Relaxed structures from a DFT study of an O vacancy near the interface of amorphous HfO2 on amorphous Al2O3

They can include metastable forms and reference structures, such as a clean host or a free molecule. Learned potentials proposed many of the starting structures, and made any amorphous part.

A reaction's end (Al52H2Hf40O157), relaxed in r2SCAN:
251
Lattice="11 0 0 0 11 0 0 0 23.3476" pbc="T T T"
O 0.752 4.501 0.159
Hf 0.029 6.537 0.191
Hf 4.709 2.291 0.439
Hf 1.179 9.476 0.382
O 9.676 3.049 0.546
O 3.729 5.447 0.525
O 2.412 0.144 0.569
O 7.122 7.237 0.631
Hf 8.173 1.811 0.808
Hf 4.521 9.969 0.965
O 1.73 7.55 1.147
O 10.095 8.24 1.15
Hf 8.079 8.917 1.115
O 4.408 7.819 1.304
O 8.595 10.955 1.498
O 7.477 4.959 1.587
O 0.999 1.925 1.697
Hf 5.343 5.818 1.837
O 6.317 9.801 1.808
O 5.071 3.76 1.94
O 4.411 1.166 2.021
O 10.193 5.668 2.033
Hf 0.079 3.767 2.153
O 0.949 9.753 2.413
O 7.064 1.75 2.618
O 3.486 9.937 2.669
Hf 2.359 0.71 2.774
O 1.656 4.376 3.046
Hf 2.897 8.004 3.049
Hf 10.69 8.189 3.163
O 8.446 8.988 3.187
Hf 8.421 5.245 3.324
O 3.917 6.293 3.319
Hf 7.381 10.876 3.373
O 6.602 6.451 3.505
Hf 5.27 2.635 3.65
O 9.55 3.483 3.556
O 1.24 7.068 3.709
O 3.451 1.845 4.134
O 9.421 6.918 4.237
O 7.076 3.956 4.342
O 1.238 0.835 4.448
O 8.962 0.535 4.49
O 4.481 4.24 4.569
Hf 2.553 5.2 4.599
Hf 7.461 7.917 4.754
O 6.372 9.733 4.752
O 3.19 8.507 4.949
Hf 8.387 2.491 5.05
O 10.783 9.085 4.979
O 6.444 1.543 5.129
Hf 10.753 0.05 5.479
O 1.858 3.546 5.583
Hf 5.692 5.548 5.597
O 7.729 6.029 5.785
O 5.732 7.568 5.856
O 4.133 0.234 6.033
Hf 4.604 9.262 6.026
Hf 2.597 1.636 6.087
O 1.297 6.069 6.108
O 10.257 2.049 6.203
O 10.027 5.121 6.218
Hf 10.459 7.191 6.198
O 8.579 8.56 6.28
O 3.79 5.818 6.471
O 1.39 0.008 6.836
O 4.296 2.795 6.888
O 8.086 3.175 6.905
Hf 5.629 1.224 7.123
Hf 0.633 4.165 7.064
O 0.858 8.183 7.405
O 9.884 10.6 7.408
O 7.723 0.812 7.494
O 6.246 5.011 7.502
Hf 8.355 5.1 7.518
Hf 7.905 9.825 7.615
Hf 2.551 6.916 7.704
O 5.858 10.132 7.659
O 1.58 2.443 7.832
O 3.678 8.696 7.864
O 9.499 6.886 8.009
Hf 9.402 1.787 8.087
Hf 0.642 9.957 8.383
O 9.998 3.843 8.451
Hf 4.791 4.028 8.488
O 1.489 5.325 8.488
O 3.808 0.831 8.58
O 5.937 2.348 8.811
O 4.059 5.922 9.171
O 10.952 0.802 9.387
O 8.427 9.306 9.418
Hf 4.292 10.03 9.39
Hf 2.176 1.688 9.61
O 8.168 5.454 9.689
O 2.121 10.379 9.733
O 3.251 3.509 9.772
O 5.82 8.551 9.947
O 8.868 2.186 10.041
O 2.257 7.301 10.009
Hf 9.466 7.428 9.973
O 0.014 8.685 9.979
O 5.899 0.066 10.351
O 0.842 3.559 10.382
Hf 2.192 5.187 10.418
Hf 9.705 3.993 10.54
O 5.763 4.08 10.496
Hf 4.477 7.209 10.691
Hf 5.601 2.023 10.83
O 10.541 6 11.002
Al 6.997 5.149 11.05
Hf 7.207 9.677 11.068
O 3.756 1.449 11.231
O 3.674 9.043 11.188
Hf 10.186 0.846 11.345
Hf 1.583 8.932 11.391
O 1.324 1.353 11.595
O 8.333 7.913 11.565
O 8.243 0.296 11.798
O 6.137 6.505 11.794
O 3.467 5.988 11.943
O 8.274 4.471 12.036
O 10.291 2.778 12.138
Al 1.042 3.078 12.139
O 10.975 10.109 12.117
O 1.327 4.807 12.498
Al 2.803 1.095 12.713
O 6.436 2.1 12.677
Al 0.145 6.097 12.696
O 1.296 7.431 12.782
Al 7.18 7.401 12.948
O 6.629 9.151 12.967
O 2.148 10.37 13.187
Al 8.095 1.379 13.345
O 2.322 2.755 13.379
H 8.234 6.388 13.531
O 9.842 0.781 13.627
Al 2.921 6.504 13.562
O 4.249 0.577 13.697
Al 8.489 4.638 13.868
Al 0.339 10.659 13.87
H 6.729 4.628 14.014
O 10.128 5.55 13.964
O 3.563 8.143 14.015
Al 5.612 1.538 14.173
O 8.65 2.869 14.259
Al 3.57 9.953 14.295
O 7.013 0.479 14.51
O 4.513 5.848 14.469
Al 1.783 3.883 14.719
Al 6.76 9.718 14.675
O 6.639 7.425 14.8
O 0.885 1.119 14.894
Al 10.262 2.109 14.871
O 2.07 5.686 14.968
Al 5.56 4.638 15.134
Al 4.858 7.546 15.099
O 0.079 3.66 15.228
O 10.779 9.647 15.185
O 5.332 2.862 15.311
O 5.127 9.506 15.359
O 8.176 9.217 15.601
O 8.425 5.261 15.768
Al 10.354 5.352 15.842
O 2.974 10.67 15.803
Al 8.138 7.358 15.921
O 2.62 3.038 16.003
Al 2.184 1.225 16.076
O 9.922 7.192 16.126
O 9.618 1.21 16.269
Al 9.299 10.42 16.329
Al 0.046 8.488 16.481
Al 2.284 6.222 16.746
O 4.252 7.327 16.738
O 5.917 4.875 16.895
Al 4.31 10.305 17.015
O 5.224 0.771 17.148
Al 5.536 2.429 17.097
O 0.658 5.507 17.099
O 1.611 7.899 17.104
Al 7.779 4.62 17.332
O 7.274 2.828 17.351
O 7.314 7.221 17.51
Al 8.54 1.647 17.563
O 10.348 9.728 17.614
O 8.005 10.97 17.618
O 2.427 1.473 17.781
Al 2.589 3.301 17.789
O 3.184 5.131 17.848
O 9.572 4.285 17.934
Al 5.577 7.647 17.858
O 5.511 9.375 18.067
O 2.948 10.054 18.251
O 4.426 3.137 18.399
Al 4.92 4.963 18.427
Al 2.095 8.624 18.657
Al 6.914 10.212 18.732
O 1.151 3.546 18.836
Al 0.103 5.027 18.767
O 7.626 5.108 19.075
O 9.144 1.987 19.154
O 5.298 6.567 19.189
Al 10.675 10.372 19.24
Al 2.615 0.495 19.306
Al 7.979 6.932 19.275
O 9.704 6.825 19.442
O 7.644 8.822 19.548
O 0.798 0.649 19.613
Al 8.849 3.8 19.59
O 0.651 8.957 19.641
O 1.098 6.208 19.811
O 3.029 7.899 19.937
O 6.688 0.409 20.098
Al 0.91 2.391 20.184
O 2.694 2.036 20.265
O 5.351 4.418 20.266
Al 3.969 3.198 20.381
Al 10.983 7.495 20.382
O 9.412 10.719 20.397
Al 8.258 1.25 20.54
O 10.335 4.077 20.549
O 3.736 10.653 20.585
Al 2.635 6.274 20.717
O 7.832 3.019 20.855
Al 5.69 6.073 20.994
O 7.249 6.943 21.031
O 2.972 4.522 21.107
Al 3.942 8.876 21.143
Al 5.266 0.296 21.261
Al 7.222 8.682 21.251
O 5.053 2.228 21.419
O 5.633 9.359 21.548
Al 6.378 3.476 21.63
O 4.301 6.964 21.717
O 0.499 2.372 21.956
O 10.99 8.008 22.102
Al 9.533 10.582 22.137
O 8.49 0.989 22.316
Al 10.381 3.815 22.367
O 6.347 5.075 22.433
O 1.905 6.331 22.373
O 8.358 9.289 22.467
O 9.422 5.478 22.712
O 3.077 8.955 22.779
Al 2.498 4.554 22.884
O 0.057 10.889 22.914
O 5.178 0.389 23.045
O 2.84 2.796 23.238
Al 1.379 1.549 23.304
O 6.638 2.709 23.289
Al 7.758 5.705 23.317
Al 3.279 7.142 23.339

A reaction's end (Al52H2Hf40O157), relaxed in r2SCAN:
251
Lattice="11 0 0 0 11 0 0 0 23.3476" pbc="T T T"
Al 3.321 7.165 0.013
O 0.771 4.522 0.148
Hf 0.062 6.559 0.241
Hf 1.208 9.506 0.341
Hf 4.711 2.305 0.442
O 2.434 0.172 0.534
O 9.688 3.081 0.508
O 3.766 5.458 0.528
O 7.133 7.273 0.611
Hf 8.185 1.846 0.811
Hf 4.529 9.996 0.967
Hf 8.083 8.95 1.1
O 1.76 7.607 1.16
O 10.069 8.233 1.155
O 4.436 7.831 1.322
O 8.61 10.987 1.479
O 7.491 4.986 1.575
O 1.005 1.942 1.679
Hf 5.367 5.825 1.845
O 6.326 9.833 1.803
O 4.414 1.163 2.012
O 5.077 3.766 1.956
O 10.203 5.649 2.013
Hf 0.084 3.774 2.148
O 0.898 9.854 2.356
O 7.068 1.768 2.617
O 3.453 9.939 2.648
Hf 2.355 0.724 2.76
O 1.655 4.407 3.046
Hf 2.907 7.999 3.061
Hf 10.677 8.324 3.152
O 8.449 9.035 3.176
Hf 8.438 5.263 3.32
O 3.916 6.283 3.323
Hf 7.386 10.898 3.377
O 9.549 3.48 3.525
O 6.607 6.465 3.484
Hf 5.285 2.634 3.661
O 1.196 7.168 3.693
O 3.477 1.829 4.14
O 9.421 6.955 4.185
O 7.091 3.973 4.335
O 1.255 0.854 4.444
O 8.965 0.561 4.491
O 4.502 4.227 4.611
Hf 2.594 5.17 4.606
Hf 7.456 7.931 4.734
O 6.355 9.752 4.731
O 3.203 8.534 4.949
Hf 8.387 2.514 5.048
O 10.774 9.151 4.977
O 6.446 1.559 5.144
Hf 10.763 0.102 5.487
O 1.894 3.52 5.571
Hf 5.703 5.553 5.637
O 7.732 6.054 5.765
O 5.743 7.583 5.855
O 1.303 6.053 6.046
Hf 4.625 9.277 6.023
O 4.163 0.257 6.075
Hf 2.619 1.633 6.102
O 10.031 5.08 6.129
Hf 10.5 7.178 6.097
O 10.28 2.089 6.187
O 8.576 8.602 6.223
O 3.795 5.873 6.455
O 1.405 0.019 6.837
O 8.083 3.172 6.907
O 4.322 2.806 6.996
Hf 0.613 4.123 7.009
Hf 5.639 1.233 7.172
O 0.894 8.204 7.323
O 9.89 10.618 7.409
O 7.717 0.815 7.491
O 6.252 5 7.517
Hf 8.399 5.106 7.49
Hf 7.91 9.828 7.583
Hf 2.533 6.947 7.656
O 5.866 10.112 7.688
O 1.583 2.43 7.837
O 3.68 8.691 7.839
O 9.569 6.917 7.868
Hf 9.405 1.797 8.083
O 10.044 3.807 8.428
O 1.476 5.327 8.399
Hf 0.63 9.932 8.367
Hf 4.862 4.029 8.624
O 3.84 0.779 8.659
O 5.977 2.336 8.911
O 4.092 5.901 9.283
O 10.967 0.817 9.368
O 8.375 9.245 9.378
Hf 4.261 9.923 9.419
O 8.344 5.477 9.546
Hf 2.193 1.651 9.607
O 3.159 3.514 9.696
O 2.103 10.337 9.753
O 2.197 7.305 9.93
Hf 9.409 7.327 9.873
O 10.968 8.681 9.926
O 8.815 2.182 9.986
O 5.778 8.443 10.015
Hf 2.148 5.23 10.29
O 5.831 10.94 10.428
Hf 9.531 4.05 10.523
O 0.738 3.799 10.564
O 5.643 3.996 10.732
Hf 5.585 1.895 10.861
Hf 4.522 7.123 10.857
O 10.49 6.042 11.024
Hf 7.226 9.598 11.073
O 3.697 1.494 11.241
O 3.621 8.942 11.23
Hf 10.168 0.83 11.287
Hf 1.502 8.878 11.357
O 8.336 7.851 11.489
O 1.253 1.447 11.578
O 8.227 0.266 11.767
O 3.194 5.935 12.001
O 10.111 2.691 12.106
O 8.18 4.427 12.09
Al 6.45 4.719 12.1
O 6.103 6.47 12.054
O 10.956 10.111 12.11
Al 0.817 3.173 12.227
Al 2.713 1.189 12.715
O 6.474 2.112 12.679
Al 10.728 6.265 12.783
O 1.107 7.438 12.829
H 3.905 3.589 13.016
H 4.641 3.749 12.984
Al 7.469 7.308 12.98
O 6.816 9.075 13.006
O 0.615 4.763 13.118
O 2.113 10.449 13.201
Al 8.116 1.353 13.315
O 2.177 2.878 13.363
O 4.23 0.652 13.648
O 9.052 6.342 13.571
Al 2.764 6.599 13.621
O 9.808 0.745 13.683
Al 0.318 10.67 13.874
Al 8.272 4.562 13.991
O 3.532 8.192 14
Al 5.617 1.556 14.177
O 8.598 2.829 14.309
Al 3.564 10.012 14.254
O 4.453 5.879 14.446
O 7.013 0.482 14.495
Al 1.514 4.076 14.689
Al 6.829 9.728 14.658
O 6.759 7.269 14.75
O 0.847 1.186 14.897
Al 10.202 2.12 14.923
Al 5.602 4.657 14.969
Al 4.902 7.537 15.02
O 1.996 5.816 15.062
O 10.809 9.627 15.208
O 5.313 2.861 15.327
O 5.176 9.496 15.285
O 10.837 3.793 15.367
O 8.215 9.179 15.611
O 8.427 5.205 15.809
O 3.039 10.781 15.769
Al 8.214 7.302 15.889
Al 2.182 1.327 16.041
O 2.416 3.175 15.977
O 9.988 7.075 16.206
O 9.634 1.203 16.323
Al 10.255 5.18 16.436
Al 9.322 10.405 16.351
Al 0.064 8.45 16.502
O 4.311 7.352 16.686
Al 2.304 6.261 16.801
O 5.879 4.889 16.852
Al 4.353 10.327 16.977
Al 5.525 2.456 17.098
O 1.638 7.924 17.139
O 5.279 0.78 17.201
Al 7.64 4.662 17.339
O 0.746 5.506 17.335
O 7.269 2.855 17.377
O 7.372 7.194 17.49
Al 8.514 1.645 17.576
O 10.354 9.692 17.633
O 8.018 10.966 17.618
O 2.482 1.543 17.748
Al 2.558 3.383 17.768
Al 5.625 7.648 17.811
O 9.614 4.386 17.946
O 3.202 5.183 17.901
O 5.545 9.375 18.02
O 2.985 10.077 18.2
O 4.422 3.173 18.39
Al 4.92 4.995 18.416
Al 2.139 8.662 18.673
Al 6.905 10.237 18.724
O 1.19 3.544 18.942
Al 0.183 5.045 19.016
O 9.153 2.052 19.139
O 7.641 5.137 19.074
Al 2.7 0.511 19.25
O 5.342 6.594 19.167
Al 10.71 10.378 19.236
Al 8.021 6.977 19.275
O 9.742 6.899 19.509
O 7.663 8.856 19.534
O 0.871 0.634 19.564
Al 8.843 3.846 19.587
O 0.704 8.992 19.669
O 1.136 6.261 19.949
O 3.083 7.925 19.934
O 6.721 0.44 20.091
Al 1.021 2.312 20.198
O 2.774 2 20.282
O 5.38 4.443 20.252
Al 4.003 3.222 20.367
O 9.464 10.78 20.394
Al 8.285 1.288 20.538
O 10.293 4.236 20.544
Al 0.026 7.563 20.453
O 3.801 10.653 20.538
Al 2.709 6.315 20.767
O 7.864 3.055 20.869
Al 5.735 6.094 20.974
O 7.284 6.974 21.018
O 3.008 4.54 21.116
Al 3.998 8.898 21.139
Al 7.263 8.711 21.243
Al 5.3 0.326 21.258
O 5.09 2.254 21.41
Al 6.402 3.5 21.64
O 5.68 9.385 21.554
O 4.341 6.977 21.713
O 0.502 2.422 21.911
Al 9.559 10.633 22.142
O 0.084 8.1 22.166
O 8.492 1.017 22.313
Al 10.394 3.879 22.35
O 6.39 5.105 22.415
O 1.954 6.357 22.415
O 8.409 9.315 22.45
O 9.456 5.549 22.719
O 3.13 8.976 22.774
Al 2.523 4.574 22.891
O 0.093 10.964 22.895
O 5.185 0.412 23.037
O 2.844 2.812 23.231
Al 1.367 1.563 23.285
O 6.641 2.735 23.299
Al 7.784 5.746 23.314

A reaction's end (Al52H2Hf40O157), relaxed in r2SCAN:
251
Lattice="11 0 0 0 11 0 0 0 23.3476" pbc="T T T"
Al 3.321 7.167 0.013
O 0.772 4.522 0.152
Hf 0.062 6.558 0.246
Hf 1.206 9.503 0.337
Hf 4.713 2.305 0.44
O 2.433 0.169 0.537
O 9.688 3.082 0.512
O 3.768 5.459 0.526
O 7.133 7.267 0.626
Hf 8.185 1.847 0.813
Hf 4.525 9.997 0.971
Hf 8.08 8.95 1.094
O 1.762 7.607 1.161
O 10.064 8.229 1.158
O 4.435 7.831 1.324
O 8.609 10.986 1.478
O 7.489 4.977 1.584
O 1.003 1.939 1.681
Hf 5.365 5.825 1.846
O 6.324 9.833 1.802
O 4.411 1.162 2.013
O 5.074 3.765 1.955
O 10.198 5.642 2.018
Hf 0.081 3.771 2.151
O 0.895 9.852 2.355
O 7.063 1.765 2.613
O 3.451 9.935 2.656
Hf 2.349 0.718 2.761
O 1.653 4.405 3.046
Hf 2.9 7.994 3.059
Hf 10.67 8.33 3.156
O 8.444 9.032 3.175
Hf 8.437 5.257 3.327
O 3.911 6.278 3.322
Hf 7.381 10.896 3.376
O 9.547 3.474 3.532
O 6.602 6.456 3.49
Hf 5.278 2.628 3.655
O 1.184 7.168 3.688
O 3.466 1.829 4.137
O 9.418 6.952 4.188
O 7.085 3.966 4.34
O 1.244 0.849 4.445
O 8.962 0.56 4.491
O 4.495 4.221 4.606
Hf 2.589 5.163 4.61
Hf 7.452 7.926 4.732
O 6.351 9.744 4.73
O 3.189 8.511 4.954
O 10.767 9.15 4.984
O 6.443 1.545 5.13
Hf 8.384 2.509 5.053
Hf 10.756 0.1 5.494
O 1.879 3.515 5.575
Hf 5.701 5.545 5.626
O 7.731 6.047 5.765
O 5.739 7.573 5.851
O 1.294 6.048 6.045
Hf 4.615 9.261 6.017
O 4.147 0.235 6.054
Hf 2.613 1.627 6.098
O 10.021 5.068 6.138
Hf 10.492 7.168 6.1
O 10.27 2.085 6.204
O 8.571 8.591 6.227
O 3.791 5.854 6.46
O 1.397 0.011 6.841
O 8.076 3.166 6.912
O 4.304 2.779 6.969
Hf 0.601 4.112 7.019
Hf 5.63 1.211 7.142
O 0.884 8.195 7.328
O 9.882 10.609 7.416
O 7.713 0.804 7.475
O 6.245 4.988 7.506
Hf 8.387 5.1 7.498
Hf 7.905 9.819 7.583
Hf 2.527 6.936 7.654
O 5.859 10.097 7.678
O 1.57 2.419 7.835
O 3.676 8.678 7.837
O 9.561 6.903 7.874
Hf 9.385 1.799 8.096
O 1.464 5.325 8.4
Hf 0.619 9.924 8.365
O 10.023 3.808 8.455
O 3.827 0.757 8.642
Hf 4.848 4.017 8.601
O 5.963 2.301 8.866
O 4.087 5.894 9.281
O 10.951 0.817 9.373
O 8.372 9.23 9.376
Hf 4.263 9.908 9.408
Hf 2.199 1.641 9.595
O 8.317 5.476 9.561
O 3.136 3.51 9.672
O 2.095 10.331 9.751
O 2.19 7.298 9.929
Hf 9.396 7.325 9.874
O 10.96 8.675 9.933
O 8.78 2.19 10.004
O 5.784 8.424 10.021
Hf 2.148 5.221 10.289
O 5.845 10.926 10.401
O 0.706 3.832 10.572
O 5.65 3.973 10.618
Hf 9.475 4.059 10.553
Hf 5.615 1.879 10.824
Hf 4.522 7.111 10.859
O 10.448 6.045 11.046
Hf 7.231 9.591 11.075
O 3.722 1.509 11.216
O 3.623 8.936 11.219
Hf 10.187 0.835 11.293
Hf 1.509 8.881 11.343
O 8.315 7.832 11.493
O 1.265 1.474 11.572
O 8.265 0.234 11.773
O 3.191 5.939 12.005
O 10.1 2.711 12.118
Al 6.278 4.638 12.102
O 6.071 6.421 12.103
O 10.983 10.124 12.111
Al 0.822 3.191 12.226
O 8.047 4.42 12.181
O 6.529 2.072 12.64
Al 2.745 1.238 12.703
Al 10.752 6.288 12.784
O 1.122 7.454 12.829
Al 7.447 7.286 12.971
O 6.799 9.07 12.996
O 0.603 4.774 13.125
H 5.149 4.037 13.178
O 2.132 10.492 13.21
Al 8.15 1.348 13.314
O 2.21 2.917 13.346
O 4.268 0.653 13.604
O 9.088 6.334 13.578
Al 2.777 6.625 13.624
O 9.841 0.758 13.688
Al 0.353 10.688 13.878
Al 8.456 4.575 14.01
O 3.547 8.224 13.998
Al 5.651 1.55 14.128
H 6.819 4.843 14.24
Al 3.588 10.043 14.244
O 8.616 2.828 14.33
O 7.038 0.477 14.491
O 4.424 5.927 14.477
Al 1.533 4.097 14.674
O 6.779 7.299 14.746
Al 6.85 9.717 14.652
O 0.872 1.212 14.907
Al 10.229 2.125 14.938
Al 5.365 4.562 14.986
Al 4.914 7.569 15.031
O 1.992 5.841 15.06
O 10.84 9.646 15.211
O 5.199 9.509 15.299
O 5.314 2.782 15.356
O 10.849 3.812 15.366
O 8.242 9.188 15.609
O 8.488 5.211 15.833
O 3.103 10.841 15.763
Al 8.232 7.316 15.892
Al 2.212 1.361 16.037
O 2.451 3.211 15.97
O 10.006 7.095 16.22
O 9.662 1.211 16.335
Al 9.337 10.416 16.358
Al 10.283 5.198 16.468
Al 0.083 8.467 16.505
O 4.297 7.36 16.69
O 5.838 4.862 16.825
Al 2.335 6.284 16.8
Al 4.363 10.333 16.995
Al 5.548 2.421 17.142
O 1.65 7.939 17.144
O 5.331 0.747 17.342
Al 7.607 4.676 17.302
O 0.784 5.516 17.344
O 7.287 2.863 17.367
O 7.359 7.185 17.473
Al 8.535 1.655 17.578
O 10.368 9.703 17.637
O 8.028 10.979 17.612
O 2.505 1.567 17.743
Al 2.573 3.405 17.77
Al 5.616 7.641 17.813
O 3.222 5.188 17.902
O 9.674 4.396 17.981
O 5.528 9.357 18.026
O 2.974 10.091 18.19
O 4.436 3.171 18.405
Al 4.932 4.986 18.429
Al 2.14 8.674 18.68
Al 6.87 10.278 18.697
O 1.219 3.549 18.955
Al 0.206 5.036 19.02
O 7.641 5.139 19.036
O 9.161 2.061 19.142
Al 2.708 0.523 19.246
O 5.345 6.588 19.166
Al 10.715 10.387 19.241
Al 8.013 6.995 19.261
O 9.725 6.937 19.521
O 7.641 8.881 19.505
O 0.878 0.647 19.553
Al 8.855 3.862 19.578
O 0.71 9.004 19.682
O 3.089 7.929 19.932
O 1.131 6.271 19.955
O 6.724 0.452 20.097
Al 1.029 2.316 20.206
O 2.781 1.998 20.294
O 5.386 4.447 20.262
Al 4.006 3.224 20.378
O 9.47 10.789 20.397
Al 8.289 1.299 20.538
Al 0.021 7.574 20.458
O 3.807 10.655 20.531
O 10.303 4.24 20.554
Al 2.708 6.32 20.769
O 7.87 3.07 20.864
Al 5.738 6.102 20.98
O 7.278 6.991 20.999
O 3.01 4.544 21.117
Al 4.001 8.902 21.139
Al 7.264 8.731 21.218
Al 5.303 0.329 21.26
O 5.095 2.26 21.42
Al 6.41 3.507 21.644
O 5.681 9.391 21.557
O 4.341 6.98 21.714
O 0.504 2.421 21.916
Al 9.557 10.638 22.144
O 0.09 8.105 22.175
O 8.492 1.025 22.314
Al 10.396 3.879 22.353
O 6.401 5.114 22.417
O 1.954 6.357 22.417
O 8.406 9.318 22.443
O 9.456 5.551 22.725
O 3.13 8.978 22.774
Al 2.523 4.575 22.893
O 0.091 10.966 22.899
O 5.183 0.412 23.04
O 2.845 2.812 23.233
Al 1.368 1.561 23.288
O 6.644 2.741 23.301
Al 7.789 5.742 23.331
